Relaxed point defects in CdS (P63mc)

Each is one defect in a periodic cell, named by the atoms that it adds and removes. Nearby atoms may have rearranged, and its site needn't be the most stable one. Unless it was free, the lattice is the bulk crystal's, which may come from another functional.

One interstitial C atom (CCd48S48), relaxed in r2SCAN+rVV10:
97
Lattice="0 0 13.4667 12.4345 7.179 0 0 14.3581 0" pbc="T T T"
Cd 4.174 9.546 0.018
Cd 10.358 13.144 0.009
Cd 4.128 16.722 0.019
Cd 10.35 20.328 0.226
C 10.402 6.464 2.366
S 8.232 16.588 2.447
S 0.112 2.529 2.458
S 2.097 5.968 2.492
S 6.23 5.972 2.484
S 0.054 9.473 2.466
S 8.282 9.629 2.474
S 6.216 13.095 2.497
S 2.073 13.166 2.485
S 10.368 13.19 2.539
S 4.182 9.541 2.552
S 4.157 16.726 2.552
Cd 10.452 8.516 3.18
Cd 4.141 4.777 3.322
Cd 4.147 11.946 3.329
Cd 2.05 1.203 3.357
Cd 0.012 4.865 3.377
Cd 2.132 8.317 3.356
Cd 6.292 8.366 3.356
Cd 8.312 11.983 3.355
Cd 6.17 15.439 3.363
Cd 10.369 15.595 3.359
Cd 7.843 18.769 3.543
Cd 0.403 11.675 3.551
S 10.307 19.718 3.596
S 10.377 8.451 5.757
S -0.001 4.79 5.897
S 4.124 4.774 5.859
S 2.084 8.342 5.891
S 6.229 8.359 5.883
S 4.148 11.949 5.865
S 8.288 11.957 5.88
S 2.068 15.539 5.884
S 6.208 15.515 5.891
S 10.362 15.571 5.887
S 8.138 4.698 6.023
S 0.124 11.888 6.029
Cd 10.345 5.997 6.391
Cd 2.072 5.957 6.733
Cd 4.151 9.56 6.698
Cd 8.318 9.552 6.691
Cd 12.423 9.563 6.71
Cd 6.215 13.123 6.723
Cd 10.353 13.163 6.687
Cd 4.143 16.748 6.689
Cd 6.121 6.008 6.805
Cd 0.02 9.484 6.81
Cd 2.151 13.186 6.805
Cd 8.271 16.66 6.813
S 10.358 5.982 9.028
S 0.002 2.38 9.24
S 4.15 9.56 9.238
S 8.296 9.551 9.23
S 10.361 13.152 9.226
S 4.147 16.739 9.23
S 2.083 5.964 9.267
S 6.206 5.973 9.322
S 0 9.545 9.329
S 6.212 13.131 9.258
S 2.078 13.153 9.325
S 8.293 16.72 9.331
Cd 10.366 8.31 10.043
Cd 8.359 19.168 10.032
Cd 12.357 19.172 10.031
Cd 2.078 1.208 10.096
Cd 4.138 4.748 10.119
Cd 2.1 8.355 10.099
Cd 6.221 8.387 10.101
Cd 4.149 11.933 10.122
Cd 8.302 11.939 10.061
Cd 12.425 11.951 10.062
Cd 6.194 15.522 10.088
Cd 10.365 15.508 10.137
S 10.37 8.331 12.575
S 2.098 8.37 12.635
S 6.233 8.358 12.637
S 8.3 11.964 12.601
S 12.423 11.978 12.598
S 2.066 15.546 12.632
S 6.19 15.535 12.623
S 8.355 19.159 12.59
S 12.358 19.169 12.589
S 4.146 4.756 12.654
S 4.141 11.938 12.655
S 10.366 15.539 12.665
Cd 6.257 5.941 13.394
Cd 2.063 5.97 13.43
Cd 0.019 9.601 13.378
Cd 8.332 9.561 13.405
Cd 12.403 9.574 13.397
Cd 2.029 13.129 13.385
Cd 6.228 13.142 13.434
Cd 8.267 16.767 13.363

One interstitial C atom (CCd48S48, charge +1, atomic moments summing to 0.6 μB), loosely relaxed in r2SCAN+rVV10:
97
Lattice="0 0 13.4667 12.4345 7.179 0 0 14.3581 0" pbc="T T T"
Cd 10.36 6.09 0.02
C 10.388 6.422 2.268
S 0.078 2.444 2.485
S 2.051 5.958 2.485
S 6.148 6.01 2.496
S 0.029 9.495 2.506
S 4.139 9.559 2.53
S 8.253 9.591 2.488
S 6.251 13.109 2.481
S 2.139 13.197 2.494
S 10.367 13.173 2.516
S 8.261 16.639 2.495
S 4.176 16.747 2.536
Cd 10.396 8.529 3.227
Cd 4.209 11.951 3.338
Cd 2.098 1.223 3.391
Cd 4.075 4.778 3.36
Cd 2.117 8.299 3.363
Cd 6.217 8.394 3.39
Cd 8.323 11.969 3.37
Cd 12.42 11.996 3.377
Cd 6.178 15.447 3.361
Cd 10.368 15.544 3.397
S 10.337 19.677 3.414
Cd 0.581 11.644 3.585
Cd 7.691 18.782 3.563
S 10.36 8.374 5.781
S 4.128 4.779 5.89
S 2.066 8.369 5.893
S 6.211 8.365 5.908
S 4.133 11.958 5.872
S 8.287 11.958 5.891
S 12.424 11.96 5.898
S 2.063 15.547 5.907
S 6.205 15.536 5.891
S 10.354 15.567 5.917
S 8.208 4.742 5.987
S 0.06 11.934 6.003
Cd 10.344 6.002 6.638
Cd 2.057 5.976 6.738
Cd 4.137 9.573 6.726
Cd 8.306 9.554 6.694
Cd 12.406 9.558 6.707
Cd 6.209 13.137 6.728
Cd 10.354 13.157 6.726
Cd 4.14 16.745 6.731
Cd 6.148 6.002 6.797
Cd 0.001 9.519 6.802
Cd 2.131 13.188 6.804
Cd 8.267 16.687 6.802
S 10.35 5.985 9.187
S 8.286 9.563 9.224
S 12.431 9.568 9.235
S 4.143 2.393 9.257
S 2.07 5.985 9.264
S 6.215 5.981 9.313
S 4.141 9.573 9.254
S 2.066 13.162 9.318
S 6.21 13.155 9.257
S 10.357 13.166 9.253
S 8.286 16.755 9.319
S 12.426 16.758 9.32
Cd 10.357 8.368 10.046
Cd 2.068 1.214 10.091
Cd 4.133 4.778 10.094
Cd 8.311 4.806 10.111
Cd 2.079 8.375 10.091
Cd 6.215 8.39 10.085
Cd 8.29 11.95 10.057
Cd 4.149 11.956 10.098
Cd 12.425 11.957 10.063
Cd 6.202 15.543 10.089
Cd 10.358 15.538 10.115
Cd 12.395 19.169 10.1
S 2.075 1.198 12.627
S 4.138 4.776 12.63
S 2.076 8.394 12.626
S 6.216 8.376 12.622
S 10.363 8.443 12.572
S 4.141 11.957 12.632
S 8.291 11.982 12.592
S 12.431 11.989 12.597
S 6.205 15.565 12.624
S 8.332 4.821 12.663
S 10.362 15.56 12.653
S 12.384 19.18 12.654
Cd 0.013 2.425 13.409
Cd 2.069 5.993 13.411
Cd 6.212 5.977 13.405
Cd 0.004 9.59 13.414
Cd 8.279 9.598 13.413
Cd 2.062 13.156 13.401
Cd 6.219 13.164 13.404
Cd 10.359 13.157 13.44
Cd 8.28 16.763 13.403
Cd 4.137 2.391 13.461
Cd 4.152 9.568 13.451

One interstitial Co atom (Cd24CoS24, charge +3, atomic moments summing to 3.5 μB), loosely relaxed in r2SCAN+rVV10:
49
Lattice="8.2896 0 -6.7334 -4.1448 7.179 -6.7334 4.1448 7.179 6.7334" pbc="T T T"
Co 4.179 6.936 -12.078
S 4.179 4.82 -7.526
S 1.997 8.393 -7.518
S 6.266 8.451 -7.534
Cd -1.764 5.989 -6.938
Cd 4.13 2.42 -6.73
Cd 2.12 6.016 -6.707
Cd 6.235 6.058 -6.726
Cd 4.121 9.483 -6.7
S 8.286 2.05 -4.359
S -2.189 6.091 -4.306
S 6.37 13.237 -4.327
S 4.098 2.438 -4.206
S 6.243 5.871 -4.219
S 2.029 6.042 -4.197
S 4.223 9.503 -4.188
S 8.273 9.534 -4.195
S 0.077 9.711 -4.127
Cd 8.274 4.529 -3.501
Cd 2.06 1.233 -3.353
Cd 0.015 4.759 -3.433
Cd 4.098 4.826 -3.366
Cd 10.315 8.291 -3.396
Cd 4.2 11.888 -3.45
Cd 6.066 1.235 -3.267
Cd 6.268 8.237 -3.344
Cd 2.101 8.414 -3.319
Cd -1.909 8.473 -3.282
Cd 8.302 11.832 -3.262
S 8.124 4.632 -0.95
S -0.016 4.885 -0.911
S 4.321 11.872 -0.915
S 2.073 1.239 -0.798
S 4.082 4.84 -0.836
S 6.248 8.331 -0.822
S 10.334 8.377 -0.841
S 2.025 8.451 -0.794
S 0.002 12.244 -0.616
Cd -0.039 2.517 -0.197
Cd 10.041 5.956 -0.204
Cd 6.169 5.958 0.028
Cd 2.049 6.057 0.026
Cd 4.179 9.492 0.01
Cd 0.012 9.748 0.021
Cd 4.121 2.502 0.075
S 4.089 9.551 2.542
S 2.041 5.88 2.57
S 6.302 6.006 2.574
Cd 4.201 4.919 3.485

One interstitial Co atom (Cd24CoS24, charge +1, atomic moments summing to 1.9 μB), relaxed in r2SCAN+rVV10:
49
Lattice="8.2896 0 -6.7334 -4.1448 7.179 -6.7334 4.1448 7.179 6.7334" pbc="T T T"
Co 4.184 7.206 -11.183
S 4.12 4.772 -7.502
S 2.061 8.38 -7.502
S 6.226 8.36 -7.498
Cd 2.046 5.979 -6.707
Cd 6.207 5.956 -6.709
Cd 4.149 9.567 -6.713
S 8.296 2.314 -4.261
S -2.134 6.031 -4.274
S 6.316 13.219 -4.274
S 4.129 2.426 -4.235
S 6.224 5.946 -4.187
S 2.033 6.012 -4.184
S 8.298 9.549 -4.231
S 0.043 9.593 -4.236
S 4.196 9.607 -4.189
Cd -0.008 4.778 -3.371
Cd 4.11 4.81 -3.384
Cd 8.309 4.786 -3.373
Cd 6.24 8.344 -3.388
Cd 2.118 8.414 -3.386
Cd 4.173 11.995 -3.382
Cd 6.094 1.271 -3.247
Cd -1.924 8.457 -3.239
Cd 8.301 11.831 -3.247
S 2.066 1.203 -0.92
S -0.039 4.772 -0.855
S 4.132 4.78 -0.856
S 8.287 4.751 -0.858
S 2.063 8.366 -0.858
S 6.209 8.366 -0.859
S 10.338 8.357 -0.916
S 0.001 11.95 -0.919
S 4.152 11.978 -0.864
Cd -0.023 2.359 -0.109
Cd 2.05 5.968 -0.063
Cd 6.21 5.97 -0.064
Cd 10.366 5.965 -0.115
Cd 4.136 9.569 -0.069
Cd 2.058 13.17 -0.121
Cd 4.096 2.399 -0.029
Cd 8.288 9.522 -0.028
Cd 0.027 9.593 -0.023
S 2.076 5.936 2.475
S 6.28 6.011 2.474
S 4.113 9.603 2.471
Cd 4.202 4.819 3.277
Cd 2.084 8.331 3.279
Cd 6.189 8.408 3.275

One interstitial Co atom (Cd24CoS24, charge -1), relaxed in r2SCAN+rVV10:
49
Lattice="8.2896 0 -6.7334 -4.1448 7.179 -6.7334 4.1448 7.179 6.7334" pbc="T T T"
Cd 4.201 4.908 -10.125
Cd 2.176 8.377 -10.053
S 4.067 4.789 -7.58
S 6.169 8.347 -7.469
S 1.944 8.401 -7.516
Cd 8.119 2.398 -6.92
Cd 6.144 5.927 -6.688
Cd 2.016 6.013 -6.719
Cd 4.043 9.548 -6.719
Cd 8.278 9.516 -6.689
Cd -0.212 9.434 -6.47
Co -2.599 8.134 -5.605
S 8.426 2.199 -4.309
S -2.169 6.254 -4.329
S 4.266 2.419 -4.237
S 6.248 5.942 -4.158
S 2.08 5.961 -4.173
S 4.261 9.575 -4.188
S 8.334 9.654 -4.167
S 6.189 13.169 -4.176
S 0.339 9.726 -4.018
Cd 2.137 1.303 -3.523
Cd -0.157 4.932 -3.487
Cd 8.307 4.593 -3.437
Cd 6.321 8.352 -3.366
Cd 4.154 4.767 -3.311
Cd 2.281 8.314 -3.282
Cd 4.142 11.959 -3.343
Cd -1.747 8.597 -3.178
S 2.003 1.162 -0.973
S 8.253 4.733 -0.877
S -0.097 4.798 -0.915
S 10.21 8.317 -0.904
S 4.104 4.643 -0.781
S 2.052 8.286 -0.759
S 6.162 8.311 -0.826
S -0.139 11.877 -0.84
S 4.114 11.91 -0.807
Cd 1.97 13.055 -0.173
Cd 2.031 5.852 -0.022
Cd 6.166 5.892 -0.028
Cd 10.287 5.967 0.031
Cd 4.113 9.519 0.03
Cd 8.207 9.574 -0.029
S 2.04 5.948 2.518
S 6.276 6.054 2.511
S 4.132 9.642 2.558
Cd 2.08 8.35 3.301
Cd 4.186 4.952 3.379

One interstitial Co atom (Cd24CoS24, atomic moments summing to 1.1 μB), relaxed in r2SCAN+rVV10:
49
Lattice="8.2896 0 -6.7334 -4.1448 7.179 -6.7334 4.1448 7.179 6.7334" pbc="T T T"
Cd 4.151 4.878 -10.115
Cd 2.134 8.365 -10.083
S 4.078 4.788 -7.578
S 1.978 8.39 -7.552
S 6.167 8.346 -7.422
Cd 8.072 2.401 -6.902
Cd 6.15 5.918 -6.689
Cd 2.027 6.01 -6.73
Cd 8.282 9.524 -6.684
Cd 4.045 9.554 -6.703
Cd -0.14 9.47 -6.558
Co -2.573 8.137 -5.567
S 8.382 2.264 -4.284
S -2.143 6.176 -4.255
S 4.237 2.42 -4.245
S 6.26 5.933 -4.161
S 2.103 5.981 -4.189
S 4.251 9.567 -4.179
S 8.324 9.642 -4.167
S 6.178 13.165 -4.196
S 0.271 9.682 -4.072
Cd 2.121 1.289 -3.537
Cd -0.073 4.92 -3.458
Cd 8.338 4.665 -3.412
Cd 6.311 8.341 -3.366
Cd 4.162 4.769 -3.325
Cd 2.25 8.337 -3.287
Cd 4.137 11.951 -3.349
Cd -1.787 8.579 -3.118
S 2.004 1.167 -0.951
S 8.249 4.731 -0.871
S -0.082 4.794 -0.905
S 10.206 8.306 -0.912
S -0.127 11.881 -0.854
S 4.11 4.676 -0.8
S 2.051 8.306 -0.766
S 6.159 8.321 -0.828
S 4.118 11.925 -0.812
Cd 1.972 13.008 -0.116
Cd 2.039 5.879 -0.031
Cd 6.173 5.911 -0.031
Cd 10.292 5.956 0.014
Cd 4.114 9.53 0.021
Cd 8.205 9.573 -0.04
S 2.065 5.959 2.504
S 6.268 6.046 2.512
S 4.129 9.65 2.557
Cd 2.077 8.357 3.294
Cd 4.189 4.911 3.36

One interstitial Co atom (Cd24CoS24, charge +2, atomic moments summing to 2.8 μB), loosely relaxed in r2SCAN+rVV10:
49
Lattice="8.2896 0 -6.7334 -4.1448 7.179 -6.7334 4.1448 7.179 6.7334" pbc="T T T"
Co 4.15 6.884 -11.957
S 6.287 8.484 -7.561
S 4.186 4.855 -7.521
S 1.985 8.394 -7.514
Cd -1.725 6.036 -6.888
Cd 4.14 2.444 -6.76
Cd 6.265 6.094 -6.766
Cd 2.104 6.012 -6.707
Cd 4.127 9.456 -6.731
S 8.285 1.986 -4.392
S -2.154 6.023 -4.272
S 6.322 13.189 -4.282
S 4.131 2.43 -4.234
S 6.201 5.904 -4.249
S 2.009 6.025 -4.192
S 4.195 9.5 -4.212
S 8.267 9.495 -4.217
S 0.073 9.715 -4.112
Cd 2.107 1.221 -3.37
Cd 0.013 4.725 -3.405
Cd 8.259 4.744 -3.449
Cd 4.088 4.807 -3.387
Cd 4.169 11.873 -3.444
Cd 6.08 1.223 -3.265
Cd 6.225 8.268 -3.34
Cd -1.91 8.431 -3.324
Cd 2.091 8.4 -3.32
Cd 8.304 11.757 -3.236
Cd 0.061 12.089 -3.183
S 8.127 4.64 -0.924
S -0.015 4.836 -0.883
S 4.086 4.864 -0.862
S 10.311 8.379 -0.893
S 4.309 11.864 -0.917
S 2.132 1.258 -0.823
S 6.256 8.345 -0.822
S 2.014 8.468 -0.793
S 0.009 12.307 -0.585
Cd -0.029 2.436 -0.217
Cd 10.015 5.997 -0.154
Cd 6.152 5.973 0.029
Cd 2.038 6.061 -0.016
Cd 4.172 9.49 0.007
Cd 0.011 9.805 0.009
Cd 4.134 2.545 0.088
S 2.082 5.865 2.533
S 4.124 9.523 2.543
S 6.283 5.991 2.57
Cd 2.049 8.279 3.29
